Relaxed point defects in CaRh3Te6 (P-31m)

Each is one defect in a periodic cell, named by the atoms that it adds and removes. Nearby atoms may have rearranged, and its site needn't be the most stable one. Unless it was free, the lattice is the bulk crystal's, which may come from another functional.

One Ca vacancy (Ca5Rh18Te36), relaxed in r2SCAN:
59
Lattice="-10.5027 -6.0637 0 10.5027 -6.0637 0 0 0 13.1851" pbc="T T T"
Rh 0 -8.1 0.048
Rh 3.501 -6.064 0.048
Rh -7.014 -4.05 0.048
Rh 0 -4.028 0.048
Rh 7.015 -4.05 0.048
Rh -3.488 -2.014 0.048
Rh 3.488 -2.014 0.048
Rh 0 0 0.004
Rh -3.501 -6.064 0.062
Te -1.154 -10.129 1.369
Te -4.696 -8.134 1.357
Te 2.306 -8.134 1.36
Te -8.196 -6.064 1.369
Te -1.11 -6.064 1.357
Te 5.892 -6.064 1.36
Te -4.696 -3.994 1.357
Te 2.306 -3.993 1.36
Te -1.154 -1.998 1.369
Ca -3.501 -6.064 3.298
Ca 3.501 -6.064 3.295
Te 1.154 -10.129 5.224
Te -2.306 -8.134 5.232
Te 4.696 -8.134 5.235
Te -5.892 -6.064 5.232
Te 1.11 -6.064 5.235
Te 8.196 -6.064 5.224
Te -2.306 -3.993 5.232
Te 4.696 -3.994 5.235
Te 1.154 -1.998 5.224
Rh 0 -8.1 6.545
Rh -3.501 -6.064 6.545
Rh 3.501 -6.064 6.531
Rh 7.014 -4.05 6.545
Rh -7.015 -4.05 6.545
Rh 0 -4.028 6.545
Rh -3.488 -2.014 6.545
Rh 3.488 -2.014 6.545
Rh 0 0 6.588
Te 2.311 -8.125 7.839
Te 5.881 -6.064 7.839
Te 2.311 -4.002 7.839
Te -1.19 -10.067 7.877
Te -4.682 -8.11 7.875
Te -8.123 -6.064 7.877
Te -1.138 -6.064 7.875
Te -4.682 -4.018 7.875
Te -1.19 -2.061 7.877
Ca -3.501 -6.064 9.91
Ca 3.501 -6.064 9.868
Ca 0 0 9.889
Te 1.19 -10.067 11.9
Te -2.311 -8.125 11.938
Te 4.682 -8.11 11.903
Te -5.881 -6.064 11.938
Te 1.138 -6.064 11.903
Te 8.123 -6.064 11.9
Te -2.311 -4.002 11.938
Te 4.682 -4.018 11.903
Te 1.19 -2.061 11.9
